Relaxed structures: amorphous Si67H33 at 2.074 g/cm³

A learned potential made each cell by melting and quenching, and DFT then relaxed it at 0 K.

A cell of the glass, at a fixed density (H42Si86), relaxed in r2SCAN+rVV10:
128
Lattice="12.531 0 0 0 12.531 0 0 0 12.531" pbc="T T T"
Si 11.377 2.94 0.059
Si 3.791 3.192 0.112
Si 6.359 10.19 0.083
Si 11.444 0.607 0.218
Si 7.902 2.023 0.2
Si 2.99 11.838 0.581
Si 6.046 8.075 0.973
H 0.567 5.638 1.188
Si 1.567 6.759 1.207
Si 0.632 8.912 1.422
Si 4.771 0.335 1.687
Si 9.247 10.071 1.941
Si 2.555 10.087 1.98
Si 8.795 5.967 2.061
Si 11.888 3.732 2.21
Si 6.17 11.144 2.221
Si 3.293 3.306 2.34
Si 8.023 8.132 2.265
Si 11.756 12.075 2.252
Si 8.348 1.576 2.384
Si 4.235 8.528 2.359
Si 11.426 9.833 2.699
Si 3.01 6.736 3.046
Si 6.852 5.003 3.113
H 11.6 6.894 3.054
Si 8.173 11.913 3.064
Si 10.863 5.593 3.181
Si 10.232 2.518 3.263
Si 1.249 2.758 3.301
Si 4.479 4.971 3.349
Si 4.7 1.843 3.39
Si 0.836 0.404 3.708
Si 6.878 2.723 3.745
Si 5.516 9.628 3.885
Si 10.921 0.529 4.146
Si 2.239 11.063 4.081
H 2.181 7.091 4.236
H 9.54 3.372 4.284
Si 7.462 8.533 4.465
H 4.003 1.507 4.657
H 1.414 10.093 4.868
H 5.012 12.306 4.856
Si 7.089 6.341 5.052
Si 11.242 10.067 5.052
Si 4.301 11.059 5.175
Si 8.187 12.136 5.429
Si 10.773 5.027 5.452
H 0.562 7.165 5.461
H 4.104 7.361 5.504
Si 1.335 2.92 5.641
Si 4.809 4.214 5.624
H 11.952 8.894 5.625
Si 8.935 9.917 5.652
H 2.234 1.801 6.043
H 12.498 2.383 5.961
Si 12.269 12.048 6.006
Si 6.766 2.921 6.066
H 3.658 3.431 6.139
Si 5.059 6.419 6.141
Si 10.175 0.588 6.388
Si 8.803 5.754 6.473
Si 12.455 6.263 6.461
Si 10.523 2.916 6.639
H 2.822 5.592 6.639
H 5.065 0.426 6.791
Si 6.517 0.743 6.803
Si 1.614 4.799 6.987
H 3.957 8.9 7.231
H 8.96 6.995 7.263
Si 4.411 10.313 7.358
Si 8.451 3.706 7.488
H 10.767 8.668 7.561
Si 8.51 9.648 7.889
H 3.009 1.552 8.111
Si 11.377 7.44 8.119
H 4.474 4.519 8.158
H 3.42 11.013 8.215
H 11.372 11 8.224
Si 5.696 6.723 8.281
H 1.79 4.3 8.381
H 6.616 5.575 8.433
H 2.299 7.26 8.542
H 8.637 8.295 8.477
Si 6.445 10.447 8.548
H 6.426 7.973 8.566
H 0.265 9.671 8.607
H 11.212 4.844 8.659
Si 11.403 3.369 8.797
H 10.337 6.615 8.761
Si 6.934 0.139 9.001
Si 10.1 10.957 8.986
H 0.234 0.082 9.075
H 0.542 5.937 9.189
H 4.57 6.569 9.209
H 12.302 7.851 9.171
H 2.582 12.247 9.336
Si 3.541 1.864 9.464
Si 9.287 2.883 9.538
Si 4.703 3.857 9.468
H 3.985 8.625 9.531
Si 9.142 0.505 9.588
H 6.17 3.598 9.624
H 8.253 6.099 9.584
Si 2.633 8.083 9.747
H 6.172 9.751 9.847
Si 0.983 9.683 9.908
Si 1.263 11.952 9.937
Si 5.163 0.536 10.439
Si 0.326 5.784 10.642
H 3.845 10.112 10.606
H 7.976 8.228 10.683
Si 0.202 3.483 10.77
Si 7.852 6.756 10.853
H 5.094 7.812 10.937
Si 10.206 9.524 10.89
Si 2.122 2.284 11.251
Si 4.12 5.074 11.391
Si 11.127 7.232 11.417
Si 2.335 6.565 11.508
Si 4.504 11.102 11.478
Si 5.725 6.692 11.695
Si 9.278 3.631 11.783
Si 9.246 0.229 11.876
Si 12.266 9.251 11.859
Si 1.169 0.317 12.035
Si 9.366 5.917 12.343
Si 8.65 10.56 12.291
Si 5.603 1.664 12.446

A cell of the glass, at a fixed density (H44Si88), relaxed in r2SCAN+rVV10:
132
Lattice="12.6291 0 0 0 12.6291 0 0 0 12.6291" pbc="T T T"
H 6.352 11.796 0.249
Si 12.502 5.441 0.368
Si 4.086 5.27 0.452
Si 3.841 9.435 0.468
Si 8.709 9.534 0.545
Si 9.285 11.767 0.542
Si 0.679 11.992 0.706
H 8.172 0.102 0.768
Si 11.122 2.19 0.791
Si 1.924 4.54 1.017
Si 1.617 9.886 1.048
Si 8.74 5.199 1.108
Si 10.704 8.556 1.138
Si 5.556 2.081 1.214
Si 11.219 12.577 1.546
Si 9.032 2.891 1.615
Si 10.739 6.264 1.621
Si 2.341 0.606 1.699
H 2.297 7.276 1.935
H 5.867 11.426 1.966
H 5.583 0.858 2.102
Si 5.391 10.026 2.124
Si 7.338 8.815 2.215
Si 7.18 6.494 2.28
H 1.977 4.163 2.449
H 3.126 12.26 2.525
H 0.03 2.63 2.792
Si 5.011 5.83 2.897
Si 5.165 3.563 2.986
H 11.119 12.62 3.036
H 8.126 0.28 3.142
Si 11.653 9.174 3.165
Si 1.182 1.817 3.295
H 3.811 3.046 3.321
Si 2.895 6.887 3.255
Si 1.159 10.02 3.315
H 7.991 9.262 3.484
Si 8.426 1.683 3.573
H 7.955 6.349 3.552
Si 11.716 6.882 3.634
H 1.131 11.445 3.742
H 0.582 0.754 4.143
H 2.05 2.652 4.133
H 8.834 4.514 4.145
H 10.688 9.888 4.057
H 0.916 4.443 4.228
Si 4.672 10.208 4.288
Si 1.063 5.907 4.375
H 4.336 11.65 4.399
Si 2.825 8.866 4.476
Si 6.543 2.623 4.606
H 11.164 4.415 4.596
H 5.676 1.422 4.812
H 9.073 8.087 4.803
H 6.445 7.866 4.917
H 10.268 11.902 5.049
H 3.438 3.406 5.146
Si 5.948 6.461 5.058
Si 9.817 4.159 5.208
H 11.208 1.343 5.314
H 7.18 5.66 5.33
H 5.752 9.907 5.266
Si 9.81 1.832 5.435
Si 10.316 7.473 5.352
H 0.211 2.938 5.545
H 3.324 0.306 5.726
H 12.59 9.718 5.752
H 2.512 8.595 5.894
H 1.179 11.985 5.924
H 6.72 12.587 5.889
Si 10.023 11.184 6.325
Si 11.331 9.281 6.435
H 3.316 10.643 6.538
H 8.565 10.999 6.522
Si 3.16 3.213 6.59
Si 1.06 6.334 6.652
Si 0.902 2.447 6.768
Si 9.813 5.826 6.818
H 1.08 7.805 6.832
Si 3.762 12.031 6.832
Si 7.069 3.192 6.868
Si 0.742 0.144 7.112
Si 5.888 0.055 7.124
Si 4.993 6.381 7.171
Si 8.764 1.648 7.545
Si 2.97 5.329 7.529
Si 5.073 2.245 7.559
H 2.784 9.039 7.783
Si 11.855 5.667 7.915
H 5.96 9.533 7.897
Si 11.478 11.829 8.014
Si 6.727 5.11 8.102
Si 8.205 6.895 8.116
Si 6.118 8.088 8.267
Si 12.405 3.497 8.529
H 9.209 9.935 8.494
Si 2.508 0.027 8.65
Si 12.205 9.348 8.66
Si 7.496 12.617 8.763
Si 10.42 2.434 9.023
Si 1.872 8.991 8.956
Si 8.394 10.622 9.546
Si 11.52 7.252 9.603
Si 4.902 2.423 9.845
Si 2.813 5.091 9.81
Si 11.31 0.464 9.925
H 4.968 9.701 10.094
Si 2.266 10.943 10.1
Si 9.294 7.211 10.174
Si 1.257 3.368 10.325
Si 2.81 1.61 10.38
Si 6.66 5.336 10.399
Si 2.376 7.26 10.438
Si 6.63 1.106 10.613
Si 6.025 7.597 10.596
Si 11.779 10.313 10.847
Si 9.37 3.087 10.965
Si 4.686 4.392 11.01
Si 9.883 11.633 10.956
Si 7.924 8.891 11.068
Si 4.26 10.551 11.105
Si 0.554 12.171 11.052
Si 8.807 5.287 11.381
Si 0.325 6.953 11.37
H 10.446 2.205 11.907
Si 5.391 12.312 11.878
Si 4.084 7.399 12.005
H 6.883 3.71 12.145
Si 7.468 2.359 12.449
Si 0.375 3.242 12.475
Si 12.555 8.876 12.466
Si 3.735 1.202 12.585

A cell of the glass, at a fixed density (H42Si86), relaxed in r2SCAN+rVV10:
128
Lattice="12.531 0 0 0 12.531 0 0 0 12.531" pbc="T T T"
Si 9.898 2.296 0.133
Si 6.67 0.959 0.441
Si 5.046 8.333 0.591
Si 2.994 1.159 0.807
Si 0.681 1.473 0.8
Si 3.729 4.814 0.816
H 7.804 9.743 0.779
H 8.679 7.421 0.865
H 5.293 1.122 0.957
Si 10.532 4.338 1.019
H 11.386 11.364 0.962
H 9.735 1.417 1.333
Si 3.943 10.236 1.337
H 7.567 0.306 1.435
Si 0.919 8.511 1.582
Si 5.829 4.928 1.824
Si 12.43 5.322 1.851
H 5.098 11.031 1.852
H 10.153 7.728 2.003
H 0.871 9.925 2.014
Si 11.578 7.465 2.331
H 2.948 10.123 2.424
H 10.166 12.297 2.398
Si 2.059 4.882 2.521
Si 5.696 7.119 2.536
Si 7.041 3.149 2.694
H 10.025 9.934 2.666
Si 9.055 4.362 2.773
Si 12.32 1.604 2.904
Si 3.668 1.351 3.035
H 6.65 10.918 2.967
H 12.054 0.155 3.114
Si 1.888 7.129 3.226
H 5.134 1.237 3.283
H 8.167 8.939 3.288
Si 9.792 11.238 3.351
H 0.863 11.023 3.525
H 3.022 0.186 3.712
Si 10.419 2.702 3.7
Si 7.464 7.785 3.915
H 4.596 10.744 3.943
Si 7.583 11.577 3.91
H 7.289 0.504 3.974
Si 3.946 7.523 4.027
H 9.518 1.564 4.092
Si 2.792 3.305 4.08
Si 9.087 6.121 4.294
Si 0 8.022 4.348
Si 0.471 10.269 4.748
Si 1.021 2.015 4.834
Si 4.282 9.62 4.853
Si 6.547 3.406 4.963
H 1.567 0.737 5.351
Si 10.976 11.176 5.396
Si 10.939 6.885 5.536
Si 11.634 3.068 5.639
Si 4.428 4.085 5.562
H 6.652 2.104 5.684
Si 6.279 8.768 5.724
H 11.111 0.043 5.92
Si 8.172 4.76 5.917
Si 7.472 10.647 6.029
Si 3.93 6.318 6.078
Si 2.375 10.241 6.052
Si 12.279 5.162 6.267
H 2.661 11.664 6.393
H 8.952 1.756 6.691
Si 9.63 3.079 6.775
H 4.096 3.247 6.753
Si 9.562 10.02 6.896
H 0.964 0.45 7.029
Si 1.898 5.667 7.056
H 6.718 1.002 7.177
H 4.483 10.611 7.193
H 3.928 0.914 7.323
H 1.903 2.599 7.276
Si 9.956 7.772 7.436
Si 5.243 7.756 7.512
H 5.841 4.28 7.73
H 11.763 5.024 7.688
Si 6.919 12.15 7.686
Si 8.317 6.081 7.857
H 9.934 0.211 8.013
H 11.138 1.485 8.005
Si 2.114 9.313 8.172
Si 2.142 3.686 8.282
Si 4.368 9.756 8.425
Si 1.225 0.297 8.475
Si 9.049 11.653 8.474
Si 3.58 0.605 8.749
Si 1.284 7.224 8.653
Si 9.318 4.181 8.79
H 11.732 10.411 9.008
Si 5.759 3.745 9.115
Si 6.656 7.01 9.137
Si 11.515 7.393 9.126
Si 0.653 10.761 9.141
H 7.979 1.436 9.178
Si 11.922 1.509 9.265
Si 5.376 11.66 9.362
Si 3.814 2.726 9.656
Si 0.298 3.538 9.673
Si 11.183 5.135 9.671
Si 7.751 2.786 9.772
H 8.951 9.04 9.848
Si 5.659 5.541 10.566
Si 7.825 8.371 10.554
Si 8.971 11.746 10.77
Si 1.95 6.851 10.86
Si 10.665 0.782 11.094
H 4.23 11.698 11.222
Si 6.672 11.808 11.331
Si 11.381 8.108 11.375
Si 1.162 10.879 11.368
H 9.541 10.586 11.502
Si 1.026 3.211 11.821
Si 10.669 5.871 11.805
Si 4.02 6.591 11.84
H 10.378 9.098 11.847
Si 3.338 2.987 11.935
Si 1.015 8.662 11.876
Si 7.733 2.807 12.061
Si 8.532 6.737 12.073
Si 0.569 5.435 12.174
Si 6.799 9.635 12.203
Si 3.153 11.65 12.243
Si 7.019 4.997 12.362
Si 12.112 12.149 12.464

A cell of the glass, at a fixed density (H42Si86), relaxed in r2SCAN+rVV10:
128
Lattice="12.531 0 0 0 12.531 0 0 0 12.531" pbc="T T T"
Si 3.087 8.906 0.049
H 10.215 0.097 0.072
Si 4.354 1.659 0.105
Si 7.356 4.248 0.269
H 9.862 5.517 0.313
Si 11.744 7.959 0.375
Si 4.435 11.92 0.46
H 5.883 8.689 0.858
Si 9.339 11.711 0.856
Si 11.016 2.712 1.032
H 9.54 2.786 0.979
H 12.346 5.614 1.036
H 0.735 9.49 1.21
Si 4.849 6.103 1.338
H 1.74 2.34 1.406
Si 0.215 10.862 1.499
Si 4.715 8.373 1.749
H 11.394 1.509 1.832
Si 7.126 2.548 1.869
Si 7.16 5.929 1.947
Si 7.737 0.322 2.016
Si 12.12 4.51 2.004
Si 8.327 7.975 1.985
H 6.504 10.302 2.039
Si 4.848 2.521 2.222
Si 5.802 11.605 2.249
Si 10.611 8.221 2.436
Si 10.642 10.562 2.391
Si 1.59 3.397 2.456
Si 3.706 4.488 2.541
H 1.79 6.944 2.482
H 2.922 12.195 2.804
Si 1.709 11.403 3.179
H 9.561 3.32 3.448
Si 8.116 9.586 3.783
Si 8.129 3.113 3.872
Si 2.171 7.236 3.905
Si 5.901 8.731 3.915
Si 11.41 5.121 4.118
Si 7.493 5.296 4.124
Si 8.201 12.151 4.242
Si 10.665 11.802 4.349
Si 4.747 1.606 4.382
Si 3.92 5.783 4.44
Si 2.446 9.505 4.378
Si 1.118 2.258 4.497
Si 5.682 12.013 4.499
Si 0.402 0.046 4.695
Si 9.996 8.318 4.73
H 5.827 2.559 4.818
Si 9.471 6.074 4.929
Si 5.935 6.706 5.037
Si 4.541 10.136 5.148
Si 0.4 6.518 5.244
H 10.694 10.771 5.436
Si 11.951 3.373 5.548
Si 8.313 1.555 5.559
Si 3.044 2.428 5.769
H 2.986 11.94 6.227
Si 11.798 8.329 6.251
Si 3.796 4.58 6.365
Si 1.269 9.476 6.376
Si 10.055 2.627 6.624
Si 1.534 11.767 6.607
Si 9.407 4.865 6.907
H 5.601 0.87 7.003
Si 0.443 4.912 6.96
H 8.942 9.269 7.144
Si 6.725 1.842 7.167
Si 5.354 9.585 7.211
H 11.886 0.665 7.281
Si 5.69 7.317 7.289
Si 5.828 3.955 7.432
H 6.671 10.264 7.39
H 11.685 10.778 7.466
H 9.759 12.165 7.499
Si 2.905 2.029 8.027
H 10.262 2.189 8.038
Si 3.625 6.304 7.981
Si 11.172 12.084 7.952
Si 2.222 8.186 8.113
Si 11.145 5.504 8.244
Si 7.695 4.974 8.402
H 7.413 1.566 8.465
Si 1.123 3.376 8.523
Si 11.234 7.782 8.495
H 12.388 2.584 8.624
Si 9.129 8.809 8.562
H 6.188 12.017 8.56
Si 1.815 0.168 8.698
Si 7.394 7.204 8.879
Si 3.899 9.506 8.965
Si 4.6 3.07 9.212
H 8.362 11.811 9.195
H 8.098 4.078 9.533
H 11.09 4.652 9.467
H 0.729 0.633 9.594
Si 0.619 8.294 9.799
Si 3.379 11.539 9.83
Si 9.142 10.754 9.903
Si 5.576 12.27 9.877
Si 4.001 5.114 9.998
H 0.576 9.777 10.04
Si 11.133 11.999 10.267
H 10.549 0.811 10.59
H 10.18 6.173 10.56
Si 1.217 4.195 10.676
H 2.501 5.151 10.734
Si 5.767 1.853 10.777
H 7.181 2.288 10.956
H 0.106 5.111 11.029
Si 6.491 7.303 11.007
Si 4.794 8.833 10.98
Si 5.942 10.798 11.572
H 1.535 3.324 11.832
Si 5.513 5.371 11.783
H 8.486 4.071 11.852
Si 10.074 6.685 11.947
Si 8.189 10.366 11.916
Si 2.546 11.074 11.943
Si 1.294 7.553 11.998
Si 0.361 11.943 11.983
H 3.001 1.953 12.085
H 0.55 0.877 12.194
H 11.507 2.559 12.164
H 1.687 6.144 12.226
Si 8.267 8.107 12.242
H 11.418 9.276 12.248

A cell of the glass, at a fixed density (H44Si88), relaxed in r2SCAN+rVV10:
132
Lattice="12.6291 0 0 0 12.6291 0 0 0 12.6291" pbc="T T T"
Si 8.912 10.399 0.198
Si 0.003 11.204 0.25
Si 5.904 8.245 0.504
Si 0.952 3.16 0.662
H 2.509 5.817 0.698
Si 9.209 6.62 0.746
Si 6.293 1.343 0.772
Si 11.409 7.231 1.141
Si 11.61 0.457 1.244
Si 2.017 8.367 1.449
Si 5.254 10.322 1.38
H 2.313 11.425 1.519
H 5.834 7.185 1.551
Si 12.496 9.231 1.604
H 5.17 1.5 1.746
Si 1.81 4.971 1.693
Si 9.26 3.59 1.863
Si 6.27 4.436 1.905
Si 3.077 10.276 2.124
Si 8.141 1.556 2.246
H 4.747 5.076 2.21
Si 0.038 2.118 2.428
H 3.913 2.802 2.351
Si 8.141 5.568 2.533
H 2.313 7.368 2.515
Si 8.799 10.559 2.522
H 3.893 0.466 2.594
Si 9.809 0.005 2.654
Si 12.537 5.827 2.716
H 6.128 3.343 2.898
Si 3.571 4.141 2.901
H 4.472 8.387 2.873
Si 11.242 3.856 3.02
H 9.46 9.427 3.211
Si 6.577 10.918 3.185
H 6.418 12.39 3.382
H 7.539 1.741 3.606
Si 3.253 0.317 3.925
H 5.906 6.827 3.919
Si 12.25 9.112 3.916
Si 1.363 1.598 4.23
H 10.335 6.524 4.235
Si 4.896 7.888 4.208
H 10.858 8.837 4.364
Si 2.734 10.739 4.409
Si 8.871 6.503 4.505
H 8.372 7.893 4.498
Si 0.687 7.093 4.568
Si 10.315 0.867 4.767
H 6.639 3.807 4.91
Si 10.504 3.178 5.06
Si 3.57 4.631 5.138
Si 5.929 9.802 5.136
Si 0.57 10.767 5.134
Si 3.022 6.887 5.188
Si 12.466 0.3 5.389
H 9.218 3.778 5.514
H 9.279 0.387 5.719
H 9.048 9.407 5.734
Si 4.38 1.045 5.778
H 4.28 2.518 5.801
Si 1.74 3.261 5.811
H 8.647 5.841 5.804
H 5.83 0.701 5.859
Si 5.787 4.392 5.987
H 8.045 11.568 6.108
H 6.921 7.425 6.274
Si 7.878 10.105 6.312
Si 4.066 10.561 6.312
Si 12.241 6.209 6.434
Si 12.205 3.913 6.46
H 10.149 11.132 6.634
H 10.856 6.69 6.675
H 11.752 8.62 6.665
H 2.228 2.493 7
H 5.78 3.387 7.09
Si 6.333 6.337 7.104
Si 0.024 9.721 7.116
Si 4.106 6.845 7.28
H 6.178 11.823 7.475
H 9.6 8.127 7.646
Si 3.385 12.502 7.551
Si 12.171 0.626 7.654
H 7.78 9.841 7.77
Si 11.108 11.261 7.766
H 9.232 0.604 7.911
Si 3.753 8.968 7.903
H 9.791 2.826 8.014
Si 11.265 2.708 8.203
H 8.532 4.815 8.178
Si 0.864 6.5 8.342
Si 1.539 8.726 8.484
Si 2.944 5.467 8.722
Si 6.393 12.464 8.797
Si 1.41 0.111 8.915
H 7.236 8.326 9.035
Si 10.039 8.379 9.041
H 6.13 4.41 9.06
Si 7.421 5.198 9.107
Si 8.631 0.05 9.153
Si 4.471 1 9.292
Si 3.667 3.262 9.257
H 10.687 5.599 9.423
Si 9.901 10.665 9.581
Si 11.616 6.759 9.662
Si 1.686 2.201 9.927
H 9.161 7.465 9.85
Si 7.304 7.326 10.137
Si 4.359 9.395 10.09
Si 12.098 2.663 10.325
H 7.272 10.091 10.539
Si 6.039 10.927 10.466
Si 2.089 9.388 10.634
Si 8.795 1.533 10.959
Si 8.102 3.779 10.952
Si 3.425 6.001 10.965
Si 5.172 7.462 11.061
Si 1.583 11.584 11.069
Si 3.553 0.21 11.466
Si 4.149 3.854 11.489
Si 10.725 11.302 11.607
Si 10.933 1.045 11.686
Si 12.416 6.559 11.803
H 7.919 0.79 11.921
Si 11.999 4.275 11.944
Si 1.903 7.482 11.945
Si 2.626 2.218 12.077
Si 8.068 8.278 12.213
Si 6.254 3.468 12.385
Si 9.71 4.509 12.431
Si 5.491 12 12.429
H 7.798 11.343 12.505

A cell of the glass, at a fixed density (H42Si86), relaxed in r2SCAN+rVV10:
128
Lattice="12.531 0 0 0 12.531 0 0 0 12.531" pbc="T T T"
Si 2.39 3.723 0.086
Si 7.981 3.89 0.111
Si 6.514 11.01 0.066
Si 8.231 1.588 0.268
Si 4.201 2.142 0.275
H 5.047 5.161 0.336
Si 10.395 0.734 0.521
Si 4.294 10.966 0.68
H 12.173 11.678 0.711
Si 5.722 3.914 0.814
Si 0.685 8.689 0.806
Si 0.941 10.999 0.989
Si 11.095 5.845 1.115
Si 4.099 8.637 1.128
Si 10.997 8.14 1.204
Si 6.331 8.034 1.577
Si 9.362 4.524 1.837
H 6.503 6.575 1.79
Si 9.88 11.226 1.824
Si 10.724 2.608 2.03
H 12.301 5.571 1.971
Si 3.851 0.298 2.08
Si 7.546 11.368 2.135
H 5.76 3.973 2.301
Si 2.017 3.814 2.392
Si 2.277 7.941 2.373
Si 7.484 1.14 2.452
H 4.287 5.769 2.811
H 3.045 2.883 2.971
Si 1.808 11.668 3.109
Si 2.833 5.816 3.174
Si 10.707 9.297 3.205
Si 6.895 9.464 3.32
Si 12.521 3.153 3.37
H 6.699 5.406 3.453
Si 5.495 1.038 3.596
Si 9.362 1.841 3.743
Si 8.123 5.109 3.729
H 10.698 5.637 4.024
Si 2.031 9.444 4.134
Si 10.225 12.322 4.107
H 0.259 1.92 4.177
H 4.949 2.304 4.159
H 8.733 6.346 4.277
H 3.514 0.011 4.639
Si 8.827 9.214 4.585
Si 11.81 4.958 4.739
H 0.372 5.979 4.717
H 5.481 7.534 4.696
Si 12.45 11.888 4.726
Si 12.357 9.47 4.86
Si 5.539 8.97 5.118
H 1.67 3.282 5.159
Si 8.325 3.325 5.223
H 5.658 3.965 5.187
H 5.481 11.037 5.309
H 7.046 2.587 5.406
Si 6.392 12.225 5.366
Si 3.126 5.849 5.473
H 8.939 8.055 5.492
H 3.914 7.097 5.555
Si 8.662 11.382 5.576
H 6.858 6.35 5.661
Si 3.234 0.468 6.033
Si 2.716 2.692 6.037
Si 4.523 4.147 6.108
Si 3.38 9.317 6.071
H 6.499 8.995 6.261
H 12.393 1.979 6.681
Si 11.122 4.753 6.986
Si 7.384 6.411 7.044
Si 5.249 0.666 7.148
Si 11.888 8.58 7.072
Si 2.32 11.161 7.105
Si 0.133 11.965 7.073
Si 8.799 4.47 7.207
H 8.287 7.578 7.191
H 7.849 1.099 7.265
H 5.673 2.086 7.309
H 10.461 8.927 7.332
H 2.155 2.823 7.41
H 11.444 11.146 7.369
Si 2.021 5.97 7.507
Si 8.823 0.027 7.646
Si 11.896 2.743 7.869
H 5.816 9.88 7.856
Si 12.353 6.449 7.988
Si 3.414 7.813 7.97
H 0.198 9.38 8.012
Si 4.931 4.492 8.382
Si 5.59 6.754 8.53
H 9.782 6.867 8.746
Si 10.201 1.459 8.899
Si 8.579 3.146 9.117
Si 2.746 4.437 9.164
Si 5.955 10.478 9.21
Si 4.583 12.338 9.222
Si 0.667 0.29 9.337
Si 1.113 2.66 9.434
H 10.54 9.793 9.351
Si 2.507 11.297 9.579
Si 8.014 11.5 9.573
Si 6.276 3.17 9.698
Si 2.628 8.941 9.888
Si 9.169 6.747 10.095
H 5.482 9.472 10.189
Si 0.204 6.294 10.376
Si 10.009 10.646 10.449
Si 6.932 7.252 10.486
Si 11.134 0.197 10.695
H 12.134 9.53 10.714
Si 5.192 1.403 10.771
H 6.333 4.163 10.822
Si 9.291 4.549 10.819
H 10.031 7.581 10.997
Si 0.612 8.47 11
H 5.021 7.315 11.103
Si 2.427 5.636 11.172
Si 7.127 0.276 11.29
H 6.683 6.095 11.401
Si 0.445 2.994 11.636
Si 11.468 4.764 11.605
Si 3.654 7.677 11.556
Si 2.496 11.695 11.925
H 2.394 0.662 11.992
Si 7.37 8.876 12.206
H 0.063 1.742 12.328
Si 9.615 9.578 12.517
